Relaxed point defects in In2TeSe4 (I4/m)

Each is one defect in a periodic cell, named by the atoms that it adds and removes. Nearby atoms may have rearranged, and its site needn't be the most stable one. Unless it was free, the lattice is the bulk crystal's, which may come from another functional.

One Se vacancy (In16Se31Te8, charge +1, atomic moments summing to 0.6 μB), relaxed in r2SCAN+rVV10:
55
Lattice="7.566 -7.566 6.9651 7.566 7.566 6.9651 -7.566 -7.566 6.9651" pbc="T T T"
Se 2.392 1.308 3.439
Se 1.377 -2.399 3.485
In 0.039 -3.839 5.229
In 3.774 0 5.226
Se -2.416 -6.131 6.96
Se 5.169 -6.105 6.963
Se 1.488 -5.154 6.969
Se -1.397 -2.493 6.96
Se 5.91 -2.428 6.965
Se 2.455 -1.459 6.965
Te 0.009 -0.082 6.967
Te 7.536 0.139 6.963
Se 5.097 1.473 6.963
Se 6.112 5.167 6.961
In -3.742 -7.581 8.665
In 3.884 -7.572 8.704
In 0.031 -3.839 8.7
In 3.777 0.002 8.703
In 7.507 3.855 8.694
In 7.078 -3.192 9.07
Se 1.413 -9.899 10.329
Se 2.365 -6.282 10.448
Se 6.291 -5.234 10.436
Te -3.719 -3.851 10.415
Se 1.377 -2.4 10.436
Se 5.214 -1.365 10.411
Se 9.93 1.285 10.438
Se 6.253 2.332 10.434
Te 11.276 3.66 10.388
Se -2.348 -8.929 10.485
Se 5.257 -8.93 10.47
Se -1.313 -5.233 10.467
Te 3.711 -3.906 10.504
Se 2.39 1.307 10.487
Te 3.846 3.714 10.478
Se 8.98 -2.336 10.56
In -0.485 -10.754 11.827
In 3.776 -7.663 12.209
In 7.657 -3.889 12.234
In -0.05 -3.711 12.199
In 3.814 -0.018 12.229
In 11.443 -0.002 12.19
Te 0.118 -14.863 13.931
Se 2.378 -9.044 13.933
Se 5.102 -6.207 13.928
Se 9.099 -5.217 13.932
Se 1.386 -5.113 13.934
Se 6.222 -2.504 13.927
Se 2.44 -1.423 13.933
Se 10.066 -1.425 13.932
Te 7.667 -0.053 13.93
In 7.655 -3.887 15.626
In 3.783 -7.664 15.651
Se 5.258 -8.928 17.398
Se 6.294 -5.231 17.431

One Se vacancy (In16Se31Te8, charge -1, atomic moments summing to 0.6 μB), relaxed in r2SCAN+rVV10:
55
Lattice="7.566 -7.566 6.9651 7.566 7.566 6.9651 -7.566 -7.566 6.9651" pbc="T T T"
Se 1.339 -2.336 3.453
Se 2.423 1.324 3.51
In 0.028 -3.764 5.191
In 3.822 -0.084 5.235
Se 6.32 -2.636 6.901
Se -1.416 -2.439 6.943
Se 6.086 5.133 6.945
Se -2.406 -6.073 6.972
Se 4.899 -5.919 7.009
Se 1.442 -5.086 6.971
Se 2.444 -1.472 6.968
Se 5.184 1.298 6.971
Te 7.518 -6.781 7.198
In 3.707 -7.562 8.715
In -3.689 -7.546 8.716
In 7.472 -4.236 8.661
In -0.028 -3.782 8.716
In 3.786 -0.047 8.712
In 7.519 3.84 8.655
Se 8.86 -2.577 10.239
Te 3.793 -11.274 10.387
Se 1.378 -9.886 10.39
Se -2.309 -8.949 10.434
Se 5.223 -8.854 10.406
Se 9.931 1.304 10.44
Se 2.376 1.396 10.413
Se 6.256 2.371 10.434
Se 2.292 -6.242 10.486
Se -1.31 -5.237 10.475
Te -3.752 -3.829 10.452
Te 3.684 -3.77 10.541
Se 1.272 -2.322 10.455
Se 5.165 -1.355 10.512
Se 6.065 -5.245 10.654
In 0.382 -11.768 12.22
In 3.793 -7.56 12.187
In -0.038 -3.753 12.25
In 7.567 -3.755 12.173
In 11.406 0.006 12.182
In 3.781 0.089 12.2
Se 2.525 -9.077 13.921
Te 0.052 -7.755 13.941
Te 7.567 -7.553 13.926
Se 5.121 -6.146 13.939
Se 1.408 -5.137 13.944
Se 8.988 -5.103 13.917
Se 6.154 -2.393 13.907
Se 10.027 -1.434 13.883
Te 7.61 0.024 13.892
Se 2.266 -1.063 13.966
In 3.801 -7.589 15.671
In 7.577 -3.731 15.669
Se 6.207 -5.205 17.319
Se 5.242 -8.905 17.411
Te 3.816 -3.811 17.357

One In vacancy (In15Se32Te8, charge -2, atomic moments summing to 0.6 μB), relaxed in r2SCAN+rVV10:
55
Lattice="7.566 -7.566 6.9651 7.566 7.566 6.9651 -7.566 -7.566 6.9651" pbc="T T T"
Se 1.326 -2.357 3.468
Se 2.315 1.335 3.518
In 0.008 -3.783 5.223
In 3.81 -0.042 5.204
Se -2.434 -6.121 6.943
Se 5.115 -6.094 6.913
Se 6.109 -2.361 6.914
Se 2.437 -1.442 6.946
Se 5.137 1.389 6.946
Se 1.426 -5.106 6.982
Se -1.422 -2.459 6.974
Se 6.09 5.071 6.951
In -3.82 -7.492 8.691
In 3.865 -7.523 8.716
In 3.835 -0.077 8.69
In 7.566 3.788 8.656
In -0.004 -3.782 8.752
Se -2.371 -8.888 10.367
Se 1.291 -2.304 10.448
Se 2.38 1.326 10.357
Se 6.247 2.362 10.432
Se 1.341 -9.948 10.462
Se 5.23 -8.916 10.464
Se 2.397 -6.219 10.456
Se -1.282 -5.261 10.457
Se 6.149 -5.249 10.497
Te 3.912 -3.831 10.501
Te 11.226 -3.736 10.501
Se 8.985 -2.326 10.479
Se 5.256 -1.334 10.493
Se 9.907 1.352 10.461
In 7.573 -3.782 12.051
In 3.832 -7.534 12.202
In 0.009 -3.78 12.186
In 3.753 0.047 12.168
In 11.298 -0.031 12.203
In 0.009 -11.345 12.316
Te 0.045 -15 13.862
Se 1.454 -12.763 13.897
Se 2.454 -9.034 13.884
Te -0.043 -7.693 13.863
Te 7.569 -7.554 13.925
Se 1.482 -5.068 13.925
Se 8.966 -5.118 13.907
Se 6.169 -2.446 13.898
Se 2.434 -1.383 13.914
Te 7.566 -0.01 13.923
Se 5.112 -6.159 14.011
Se 10.023 -1.407 14.015
In 3.712 -7.609 15.684
In 7.563 -3.782 15.668
Se 5.174 -8.912 17.428
Se 6.231 -5.18 17.44
Te 3.797 -3.782 17.381
Te 11.342 -3.782 17.408

One interstitial Se atom (In16Se33Te8, charge -2), loosely relaxed in r2SCAN+rVV10:
57
Lattice="7.566 -7.566 6.9651 7.566 7.566 6.9651 -7.566 -7.566 6.9651" pbc="T T T"
Se -0.054 -0.475 1.645
Te -3.849 -3.884 3.633
Se 2.34 1.341 3.56
Se 1.426 -2.555 3.772
In 3.751 -0.118 5.227
In -0.048 -3.968 5.38
Se 5.262 -6.343 6.57
Se 6.144 -2.355 6.928
Se 2.388 -1.527 6.987
Te -0.001 -0.067 6.981
Te 7.481 0.261 6.972
Se 4.97 1.326 7.011
Te 0.027 -7.607 7.089
Se -2.503 -6.052 7.107
Se 1.46 -5.213 7.099
Se -1.405 -2.514 7.093
Se 5.188 4.587 7.22
In 4.639 -8.078 8.475
In 7.638 -3.68 8.636
In -3.987 -7.562 8.651
In 0.014 -3.879 8.839
In 3.742 -0.184 8.764
In 7.284 4.211 8.807
Se 2.786 -6.354 10.041
Se 1.34 -9.88 10.437
Se -2.459 -8.917 10.36
Se 6.335 -5.174 10.385
Te 3.877 -3.897 10.387
Te -3.809 -3.822 10.42
Se 1.423 -2.442 10.43
Se 5.351 -1.331 10.443
Se 9.83 1.344 10.401
Se 8.905 -2.28 10.468
Se 2.34 1.208 10.476
Se 6.181 2.361 10.504
Te 11.349 3.693 10.519
Se -1.357 -5.081 10.69
Se 5.193 -9.143 10.841
In 11.122 -0.132 12.118
In 0.067 -11.317 12.229
In 3.71 -7.446 12.155
In 7.604 -3.751 12.187
In 4.038 0.112 12.159
In -0.37 -3.192 12.384
Te 0.171 -0.244 13.099
Se 2.633 -1.513 13.686
Se 2.362 -8.794 13.904
Se 5.139 -6.086 13.899
Se 9.01 -5.16 13.906
Se 1.663 -12.359 13.96
Se 1.137 -4.761 13.999
Se 6.149 -2.49 13.96
Se 9.903 -1.403 14.01
In 3.768 -7.475 15.625
In 7.63 -3.81 15.677
Se 5.129 -8.906 17.361
Se 6.349 -5.24 17.416

One interstitial Se atom (In16Se33Te8, charge -1, atomic moments summing to 0.6 μB), relaxed in r2SCAN+rVV10:
57
Lattice="7.566 -7.566 6.9651 7.566 7.566 6.9651 -7.566 -7.566 6.9651" pbc="T T T"
Se 2.377 1.345 3.504
Se 1.438 -2.519 3.598
In -0.027 -3.927 5.25
In 3.769 -0.068 5.235
Se 5.112 -6.056 6.63
Se 5.762 4.772 6.733
Te -0.024 -0.058 6.941
Se -2.406 -6.192 7.014
Se 1.484 -5.16 6.997
Se -1.42 -2.511 6.98
Se 6.105 -2.428 7.022
Se 2.405 -1.497 6.97
Se 5.015 1.391 7.002
Te 0.123 -7.609 7.08
Te 7.494 0.095 7.066
In -3.868 -7.611 8.681
In 4.39 -7.61 8.692
In 0.033 -3.815 8.718
In 7.637 -3.752 8.701
In 3.746 -0.097 8.73
In 7.376 4.145 8.662
Se 7.227 -7.808 8.815
Se 2.605 -6.222 10.223
Se -2.436 -8.975 10.423
Se -1.29 -5.353 10.379
Te -3.707 -3.869 10.414
Se 9.854 1.27 10.45
Se 6.172 2.428 10.372
Se 1.299 -9.866 10.45
Se 6.232 -5.084 10.49
Te 3.834 -3.74 10.469
Se 1.281 -2.4 10.497
Se 9.003 -2.379 10.49
Se 5.296 -1.291 10.469
Se 2.255 1.179 10.452
Te 11.327 3.654 10.474
Se 5.038 -9.136 10.782
In 0.004 -11.265 12.232
In 3.614 -7.501 12.228
In -0.047 -3.924 12.189
In 7.623 -3.729 12.243
In 11.255 -0.149 12.153
In 3.854 0.037 12.179
Se 2.395 -1.406 13.818
Se 1.623 -12.419 13.923
Se 5.111 -6.135 13.908
Se 9.004 -5.166 13.936
Se 2.358 -8.915 13.997
Se 6.181 -2.449 13.996
Se 1.354 -5.048 14.062
Se 10.132 -1.411 14.113
In 3.802 -7.54 15.676
In 7.603 -3.837 15.707
Se 5.232 -8.912 17.375
Se 6.338 -5.259 17.463
Te 11.221 -3.871 17.486
Te 7.508 -7.496 20.307

One interstitial Te atom (In16Se32Te9, charge +6), loosely relaxed in r2SCAN+rVV10:
57
Lattice="7.566 -7.566 6.9651 7.566 7.566 6.9651 -7.566 -7.566 6.9651" pbc="T T T"
Te -0.009 -0.022 0.11
Se 1.297 -2.5 3.44
Se 2.46 1.286 3.427
Te -0.004 -0.022 3.453
In -0.106 -3.936 5.22
In 3.845 -0.094 5.202
Se 6.211 -2.381 6.843
Se -2.459 -6.171 6.922
Se -1.483 -2.434 6.876
Se 2.421 -1.501 6.867
Te -0.002 -0.021 6.859
Se 5.147 -6.108 7.043
Se 1.415 -5.143 6.961
Se 5.232 1.317 6.962
Se 6.074 5.126 7.069
In -0.057 -3.802 8.643
In -3.609 -7.714 8.666
In 3.608 -7.484 8.668
In 7.655 -3.629 8.676
In 3.805 -0.179 8.669
In 7.444 3.577 8.682
Se 1.446 -10.079 10.413
Se 5.098 -8.897 10.409
Se -1.458 -5.095 10.423
Se 6.261 -5.116 10.417
Se 1.297 -2.33 10.429
Se 8.854 -2.141 10.422
Se 2.352 1.261 10.373
Se 6.264 2.097 10.444
Te 3.786 3.475 10.393
Te -3.503 -11.387 10.55
Se -2.136 -8.877 10.478
Se 2.129 -6.301 10.462
Se 5.097 -1.51 10.492
Se 10.025 1.463 10.484
Te 3.493 -3.792 10.553
In 0.131 -11.47 12.181
In 3.709 -7.501 12.167
In -0.137 -3.7 12.183
In 7.681 -3.667 12.181
In 3.733 -0.072 12.221
In 11.37 0.024 12.223
Te 0 -7.583 13.27
Se 5.142 -6.107 13.833
Se 1.34 -5.227 13.82
Se 9.045 -5.172 13.843
Se 2.333 -8.925 13.927
Se 6.135 -2.476 13.911
Se 10.007 -1.45 13.89
Te 7.556 -0.025 13.882
Se 1.473 -12.741 14.036
Se 2.403 -1.509 14.01
In 3.766 -7.437 15.634
In 7.606 -3.808 15.604
Te 3.764 -11.088 17.352
Se 5.202 -8.874 17.35
Se 6.264 -5.28 17.398

One interstitial Te atom (In16Se32Te9, charge +3, atomic moments summing to 0.6 μB), loosely relaxed in r2SCAN+rVV10:
57
Lattice="7.566 -7.566 6.9651 7.566 7.566 6.9651 -7.566 -7.566 6.9651" pbc="T T T"
Se 1.284 -2.518 3.479
Te -0.015 -0.056 3.48
Se 2.445 1.247 3.47
In 3.856 -0.147 5.248
In -0.115 -3.931 5.254
Se -2.466 -6.19 6.96
Se 5.119 -6.164 6.967
Se 1.412 -5.172 6.968
Se -1.472 -2.478 6.957
Se 6.118 -2.5 6.958
Se 2.411 -1.507 6.957
Te 7.548 -0.05 6.952
Se 5.1 1.38 6.96
Se 6.092 5.085 6.963
Te -0.014 -0.049 7.074
In -3.698 -7.726 8.671
In 3.676 -7.527 8.677
In -0.048 -3.854 8.682
In 7.645 -3.74 8.671
In 3.791 -0.082 8.677
In 7.439 3.636 8.677
Se 1.379 -10.043 10.436
Se 2.202 -6.3 10.44
Se 6.248 -5.155 10.445
Te 3.562 -3.79 10.44
Se 1.307 -2.392 10.445
Se 8.867 -2.269 10.44
Se 5.128 -1.453 10.448
Se 2.32 1.267 10.437
Se 9.973 1.347 10.442
Te 3.713 3.523 10.444
Se -2.233 -8.937 10.45
Se 5.084 -8.926 10.454
Se -1.416 -5.193 10.453
Se 6.227 2.165 10.45
In 0.014 -11.382 12.21
In 3.664 -7.52 12.217
In -0.033 -3.855 12.216
In 7.652 -3.74 12.213
In 3.779 -0.079 12.208
In 11.305 -0.026 12.215
Te -0.019 -0.052 13.817
Se 1.439 -12.758 13.932
Se 2.428 -9.048 13.931
Se 5.12 -6.163 13.919
Se 1.414 -5.172 13.941
Se 9.006 -5.188 13.923
Se 6.114 -2.499 13.917
Se 2.409 -1.51 13.932
Se 9.994 -1.486 13.932
Te 7.547 -0.053 13.925
In 3.752 -7.593 15.643
In 7.565 -3.816 15.637
Te 3.813 -11.193 17.408
Se 5.208 -8.94 17.418
Se 6.227 -5.279 17.41
Te 3.973 -3.885 17.412

One interstitial In atom (In17Se32Te8, charge +2, atomic moments summing to 0.7 μB), loosely relaxed in r2SCAN+rVV10:
57
Lattice="7.566 -7.566 6.9651 7.566 7.566 6.9651 -7.566 -7.566 6.9651" pbc="T T T"
Te 0 0 0.066
In -0.001 0 3.439
Se 1.351 -2.495 3.463
Se 2.49 1.354 3.461
In -0.049 -3.896 5.214
In 3.884 -0.055 5.211
Se -2.443 -6.134 6.938
Se -1.446 -2.44 6.887
Se 6.127 -2.443 6.931
Se 2.435 -1.444 6.894
Se 5.126 -6.125 7.01
Se 1.434 -5.123 6.97
Se 5.12 1.436 6.955
Se 6.123 5.127 7.004
In -3.664 -7.623 8.689
In 3.674 -7.519 8.691
In -0.021 -3.756 8.664
In 7.608 -3.666 8.688
In 3.759 -0.012 8.661
In 7.504 3.665 8.687
Se 1.359 -9.999 10.431
Se -2.229 -8.903 10.441
Se 5.074 -8.922 10.441
Se 2.226 -6.23 10.426
Se -1.361 -5.134 10.437
Se 6.212 -5.072 10.439
Te 3.622 -3.715 10.434
Se 1.297 -2.291 10.428
Se 8.901 -2.228 10.429
Se 5.13 -1.36 10.434
Se 2.292 1.295 10.43
Se 9.999 1.358 10.435
Se 6.228 2.227 10.437
Te 3.712 3.623 10.432
In 0.017 -11.378 12.204
In 3.666 -7.506 12.177
In -0.006 -3.753 12.2
In 7.63 -3.672 12.18
In 3.749 -0.014 12.203
In 11.372 0.009 12.206
Te 7.562 -7.569 13.836
Se 2.441 -8.998 13.926
Te -0.003 -7.565 13.924
Se 5.126 -6.123 13.856
Se 1.433 -5.124 13.905
Se 9.007 -5.13 13.865
Se 6.133 -2.444 13.925
Se 10.009 -1.44 13.91
Te 7.566 -0.002 13.895
Se 1.441 -12.694 13.982
Se 2.437 -1.443 13.978
In 3.811 -7.553 15.629
In 7.571 -3.812 15.632
Te 3.851 -11.189 17.399
Se 5.271 -8.862 17.402
Se 6.267 -5.276 17.405
Te 3.941 -3.852 17.396

Se in place of one In atom (In15Se33Te8, charge +2, atomic moments summing to 0.6 μB), loosely relaxed in r2SCAN+rVV10:
56
Lattice="7.566 -7.566 6.9651 7.566 7.566 6.9651 -7.566 -7.566 6.9651" pbc="T T T"
Te -0.036 -0.04 0.288
Te 3.723 -3.752 3.475
Se 1.271 -2.351 3.454
Se 2.399 1.406 3.482
In -0.036 -3.793 5.201
In 3.782 0.051 5.236
Se 1.416 -5.147 6.917
Se -1.427 -2.43 6.95
Te 0.014 -0.007 6.943
Se 6.098 5.065 6.925
Se -2.47 -6.164 6.957
Se 5.143 -6.175 6.987
Se 2.486 -1.43 6.958
Se 5.156 1.44 6.981
Se 6.288 -2.552 7.231
In 0.029 -3.779 8.65
In -3.764 -7.574 8.738
In 3.713 -7.641 8.676
In 3.79 0.026 8.702
In 7.505 3.73 8.714
Se 7.895 -3.614 8.812
Se 6.452 -4.985 10.215
Se 5.183 -8.912 10.429
Se 2.327 -6.228 10.38
Se -1.401 -5.141 10.409
Te 3.789 -3.726 10.351
Se 1.408 -2.408 10.448
Se 2.309 1.328 10.416
Se 9.945 1.327 10.409
Se 1.296 -9.961 10.52
Se -2.358 -8.909 10.501
Se 5.16 -1.329 10.485
Se 6.193 2.307 10.457
Se 8.815 -2.135 10.558
In 3.731 -7.57 12.143
In -0.051 -11.432 12.221
In 0.023 -3.815 12.184
In 3.679 0.003 12.211
In 11.389 0.014 12.152
In 7.589 -3.735 12.269
Se 1.4 -13.02 13.708
Se 5.151 -6.124 13.821
Se 9.991 -1.447 13.832
Se 1.433 -5.158 13.935
Se 6.082 -2.448 13.946
Te 7.52 -0.006 13.886
Se 2.469 -8.997 13.958
Te 0.058 -7.535 13.975
Se 8.988 -5.107 13.959
Se 2.398 -1.465 13.988
In 3.866 -7.521 15.632
In 7.522 -3.773 15.701
Te 3.847 -11.271 17.395
Se 5.301 -8.862 17.385
Se 6.146 -5.197 17.42
Te 11.299 -3.823 17.412

Te in place of one In atom (In15Se32Te9, charge +2, atomic moments summing to 0.6 μB), loosely relaxed in r2SCAN+rVV10:
56
Lattice="7.566 -7.566 6.9651 7.566 7.566 6.9651 -7.566 -7.566 6.9651" pbc="T T T"
Se 2.401 1.365 3.432
Se 1.36 -2.376 3.516
In 0.007 -3.834 5.231
In 3.752 -0.007 5.213
Se 5.819 -2.481 6.681
Se 1.484 -5.157 6.947
Te 7.445 0.056 6.9
Se 5.07 1.503 6.928
Se 6.209 5.21 6.94
Se -2.412 -6.165 6.953
Se 5.12 -6.169 6.964
Se -1.433 -2.521 6.984
Se 2.428 -1.414 6.979
Te -0.043 -0.071 6.973
Te 7.532 -7.522 7.063
In -3.711 -7.627 8.694
In 3.776 -7.558 8.736
In 0.071 -3.83 8.686
Te 7.397 -3.214 8.691
In 3.742 0.073 8.697
In 7.542 3.819 8.747
Se 6.351 -5.071 10.243
Te -3.666 -3.853 10.175
Se 1.316 -9.93 10.437
Te 3.74 -3.737 10.42
Se 1.377 -2.347 10.44
Se 5.209 -1.31 10.391
Se 6.203 2.355 10.44
Te 3.775 -11.334 10.468
Se -2.348 -8.933 10.478
Se 5.216 -8.874 10.478
Se 2.352 -6.193 10.456
Se -1.246 -5.269 10.467
Se 9.943 1.296 10.484
Se 2.342 1.357 10.498
Se 9.288 -2.427 10.767
In -0.05 -11.359 12.124
In 3.743 -7.568 12.201
In 7.664 -3.894 12.222
In 0.056 -3.771 12.195
In 11.368 -0.093 12.2
In 3.778 -0.014 12.209
Se 2.378 -8.967 13.941
Se 5.104 -6.144 13.919
Se 6.185 -2.491 13.86
Te 7.626 -0.053 13.924
Se 1.35 -5.195 13.983
Se 8.997 -5.224 13.989
Se 10.041 -1.474 13.992
Se 2.451 -1.445 13.957
Se 1.233 -12.445 14.163
In 3.779 -7.573 15.669
In 7.545 -3.817 15.666
Se 5.264 -8.95 17.384
Se 6.225 -5.285 17.397
Te 3.781 -3.843 17.396

In in place of one Se atom (In17Se31Te8, charge +1), loosely relaxed in r2SCAN+rVV10:
56
Lattice="7.566 -7.566 6.9651 7.566 7.566 6.9651 -7.566 -7.566 6.9651" pbc="T T T"
Se 2.367 1.299 3.449
Se 1.311 -2.361 3.482
In 0.014 -3.829 5.208
In 3.752 -0.085 5.21
Se -1.534 -2.559 6.933
Se 6.274 -2.614 6.912
Te 7.472 -6.575 7.035
Se -2.377 -6.276 6.957
Se 4.855 -5.965 6.979
Se 1.446 -5.11 6.98
Se 2.381 -1.453 6.965
Te 7.487 0.006 6.975
Se 5.074 1.359 6.953
Se 6.023 5.126 6.974
In 7.5 3.861 8.65
In -3.778 -7.685 8.697
In 3.76 -7.619 8.739
In 7.385 -4.145 8.714
In -0.062 -3.84 8.702
In 3.756 -0.074 8.705
Te -3.786 -3.875 10.35
Se 8.838 -2.551 10.269
Se 2.26 -6.288 10.437
Se 1.237 -2.344 10.418
Se 5.173 -1.426 10.44
Se 6.256 2.319 10.417
Te 3.854 3.763 10.441
Se -2.355 -8.977 10.453
Se 5.226 -8.885 10.482
Se -1.358 -5.261 10.475
Te 3.629 -3.783 10.486
Se 2.401 1.344 10.472
Se 9.874 1.279 10.49
Te 11.307 3.757 10.47
Se 1.349 -10.062 10.58
Se 6.047 -5.262 10.645
In 3.814 -7.435 12.178
In 7.547 -3.777 12.178
In -0.117 -3.711 12.233
In 3.776 -0.113 12.195
In 11.359 -0.088 12.181
In 0.109 -11.748 12.256
In 3.271 -11.634 13.7
Se 2.453 -8.825 13.94
Te 7.544 -7.485 13.927
Se 8.954 -5.179 13.938
Se 1.355 -5.13 13.912
Se 10.047 -1.533 13.941
Se 2.222 -1.2 13.93
Te 7.7 -0.073 13.935
Se 5.114 -6.046 13.962
Se 6.184 -2.429 13.954
In 3.831 -7.473 15.719
In 7.555 -3.789 15.72
Se 6.156 -5.262 17.332
Se 5.209 -8.942 17.391

In in place of one Se atom (In17Se31Te8, charge +3), loosely relaxed in r2SCAN+rVV10:
56
Lattice="7.566 -7.566 6.9651 7.566 7.566 6.9651 -7.566 -7.566 6.9651" pbc="T T T"
Se 2.27 1.305 3.38
Te 3.789 -3.791 3.501
Se 1.344 -2.374 3.472
In 0.033 -3.777 5.247
In 3.705 0.028 5.189
Te 0.141 -7.528 6.974
Se 5.209 -6.272 6.96
Se -2.685 -6.086 6.963
Se 1.519 -5.08 6.968
Se 5.976 -2.565 6.963
Se -1.435 -2.457 6.962
Se 2.421 -1.39 6.969
Te 7.383 0.019 6.967
Se 5.082 1.453 6.958
Se 6.215 5.201 6.961
In -3.836 -7.71 8.71
In 3.809 -7.573 8.746
In 0.026 -3.778 8.683
In 7.48 -3.771 8.688
In 3.715 0.036 8.739
In 7.541 3.714 8.776
Se 2.36 -6.219 10.443
Se -1.378 -5.233 10.362
Se 6.238 -5.231 10.443
Te 3.797 -3.786 10.413
Se 1.348 -2.371 10.449
Se 8.886 -2.339 10.363
Se 5.216 -1.321 10.415
Se 9.921 1.343 10.442
Se 1.313 -9.901 10.525
Se 5.192 -8.961 10.499
Se -2.353 -8.891 10.484
Se 2.271 1.306 10.547
Se 6.181 2.334 10.542
Te 3.71 -11.383 10.58
In -0.01 -3.848 12.118
In -0.076 -11.336 12.213
In 3.847 -7.478 12.18
In 7.592 -3.773 12.171
In 3.726 -0.148 12.186
In 11.358 -0.008 12.151
In 2.843 -11.7 13.908
Se 2.464 -8.882 13.936
Te 7.56 -7.508 13.928
Se 5.129 -6.038 13.928
Se 1.295 -5.212 13.934
Se 9.006 -5.128 13.937
Se 6.227 -2.392 13.929
Se 2.482 -1.644 13.932
Se 9.943 -1.38 13.937
Te 0.048 -0.19 13.927
In 3.864 -7.482 15.684
In 7.578 -3.78 15.694
Te 3.717 -11.388 17.288
Se 5.193 -8.963 17.375
Se 6.236 -5.23 17.433

In in place of one Se atom (In17Se31Te8, charge -1), loosely relaxed in r2SCAN+rVV10:
56
Lattice="7.566 -7.566 6.9651 7.566 7.566 6.9651 -7.566 -7.566 6.9651" pbc="T T T"
Se 1.26 -2.356 3.4
Se 2.315 1.296 3.552
In 0.021 -3.757 5.2
In 3.766 -0.089 5.232
Te 0.26 -7.49 6.964
Se 5.397 -6.159 6.958
Se -3.156 -5.748 6.964
Se 1.529 -5.012 6.97
Se 6.195 -2.45 6.962
Se -1.419 -2.446 6.961
Se 2.394 -1.482 6.972
Te 7.52 -0.048 6.966
Se 5.109 1.319 6.962
Se 5.665 4.8 6.968
In -3.802 -7.592 8.741
In 4.018 -7.468 8.72
In 0.011 -3.757 8.731
In 7.782 -3.733 8.749
In 3.788 -0.093 8.702
In 7.353 3.804 8.665
Se 1.379 -9.802 10.257
Se -2.316 -8.892 10.438
Se 2.415 -6.212 10.393
Se -1.371 -5.237 10.379
Se 2.322 1.299 10.369
Se 5.221 -8.939 10.502
Se 6.191 -5.126 10.469
Te 3.774 -3.757 10.491
Te 11.279 -3.786 10.479
Se 1.257 -2.355 10.529
Se 5.25 -1.326 10.479
Se 9.98 1.355 10.488
Se 6.199 2.327 10.524
Se 8.943 -2.231 10.629
In 0.227 -11.304 12.146
In 3.765 -7.553 12.189
In -0.213 -3.758 12.233
In 7.564 -3.782 12.203
In 3.746 -0.026 12.16
In 11.567 0.098 12.173
In 1.72 -12.804 13.939
Se 2.471 -9.004 13.934
Te 7.552 -7.561 13.935
Se 5.103 -6.114 13.922
Se 9.003 -5.122 13.932
Se 1.333 -5.036 13.931
Se 6.252 -2.323 13.927
Se 2.686 -1.635 13.938
Se 10.046 -1.261 13.934
Te 0.393 -0.149 13.931
In 3.781 -7.551 15.667
In 7.555 -3.783 15.655
Se 5.219 -8.941 17.367
Se 6.193 -5.13 17.394
Te 3.779 -3.756 17.362
Te 11.283 -3.786 17.367

In in place of one Se atom (In17Se31Te8, charge -3), loosely relaxed in r2SCAN+rVV10:
56
Lattice="7.566 -7.566 6.9651 7.566 7.566 6.9651 -7.566 -7.566 6.9651" pbc="T T T"
Se 1.249 -2.365 3.466
Se 2.395 1.311 3.501
In -0.026 -3.8 5.223
In 3.775 -0.089 5.228
Te -7.401 -7.587 7.044
Te 0.071 -7.511 7.024
Se -2.274 -6.174 7.029
Se 5.272 -6.121 6.956
Se 1.467 -5.06 6.986
Se -1.432 -2.446 6.985
Se 6.192 -2.402 7.021
Se 2.401 -1.481 6.971
Te 7.535 -0.048 6.969
Se 5.104 1.325 6.957
Se 5.744 4.677 6.989
In -3.72 -7.588 8.697
In 3.933 -7.559 8.678
In 0.007 -3.769 8.743
In 7.852 -3.846 8.653
In 3.829 -0.114 8.707
In 7.455 3.774 8.675
Se 2.254 1.414 10.129
Se 1.34 -9.818 10.272
Se 2.41 -6.192 10.36
Se -1.324 -5.225 10.442
Se -2.32 -8.933 10.461
Se 5.22 -8.899 10.515
Se 6.193 -5.063 10.46
Te 11.335 -3.755 10.484
Te 3.78 -3.675 10.515
Se 1.254 -2.314 10.522
Se 8.967 -2.231 10.537
Se 9.964 1.327 10.492
Se 6.192 2.322 10.489
Se 5.051 -1.203 10.694
In 0.154 -11.404 12.181
In 3.743 -7.509 12.16
In 7.556 -3.677 12.164
In 11.483 -0.002 12.216
In -0.104 -3.754 12.267
In 3.44 0.342 12.305
In 1.867 -12.872 13.824
Se 2.475 -8.981 13.92
Te 7.554 -7.552 13.899
Se 5.114 -6.11 13.902
Se 1.456 -5.052 13.938
Se 8.952 -5.088 13.875
Se 6.138 -2.356 13.918
Se 10.172 -1.426 13.931
Se 2.537 -1.54 14.005
In 7.526 -3.759 15.631
In 3.787 -7.525 15.662
Se 6.146 -5.162 17.32
Te 11.242 -3.759 17.306
Se 5.242 -8.904 17.359
Te 3.764 -3.78 17.382

In in place of one Se atom (In17Se31Te8, charge +2, atomic moments summing to 0.6 μB), loosely relaxed in r2SCAN+rVV10:
56
Lattice="7.566 -7.566 6.9651 7.566 7.566 6.9651 -7.566 -7.566 6.9651" pbc="T T T"
Se 2.377 1.327 3.43
Se 1.281 -2.351 3.485
Te -3.765 -3.849 3.594
In 0.065 -3.882 5.2
In 3.741 -0.082 5.195
Te 7.551 -6.49 6.961
Se -2.374 -6.276 6.96
Se 4.896 -5.959 6.965
Se 1.517 -5.136 6.969
In -3.83 -3.879 6.963
Se 6.139 -2.568 6.969
Se -1.399 -2.538 6.96
Se 2.358 -1.412 6.966
Te 7.409 0.03 6.978
Se 5.072 1.363 6.959
Se 6.03 5.196 6.958
In -3.791 -7.691 8.696
In 3.835 -7.634 8.746
In 7.393 -4.097 8.695
In 0.056 -3.878 8.728
In 3.747 -0.08 8.73
In 7.442 3.881 8.659
Se 8.856 -2.517 10.242
Te -3.758 -3.846 10.335
Se -2.378 -8.99 10.444
Se 2.29 -6.303 10.419
Se 1.288 -2.349 10.432
Se 5.189 -1.424 10.449
Se 6.22 2.318 10.435
Te 11.244 3.755 10.419
Se 5.231 -8.929 10.524
Se -1.342 -5.248 10.464
Te 3.684 -3.812 10.502
Se 2.374 1.322 10.495
Se 9.853 1.258 10.467
Se 6.097 -5.285 10.616
Se 1.288 -10.08 10.652
In 7.565 -3.77 12.145
In -0.178 -11.654 12.2
In 3.79 -7.488 12.178
In -0.109 -3.683 12.23
In 3.768 -0.131 12.195
In 11.389 -0.065 12.153
Se 2.438 -8.928 13.936
Te 7.57 -7.402 13.925
Se 5.065 -6.043 13.926
Se 1.298 -5.131 13.931
Se 8.977 -5.141 13.935
Se 6.215 -2.426 13.929
Se 10.082 -1.521 13.934
Se 2.224 -1.215 13.932
Te 7.757 -0.096 13.931
In 3.807 -7.487 15.685
In 7.558 -3.771 15.719
Se 6.089 -5.281 17.248
Se 5.234 -8.925 17.35
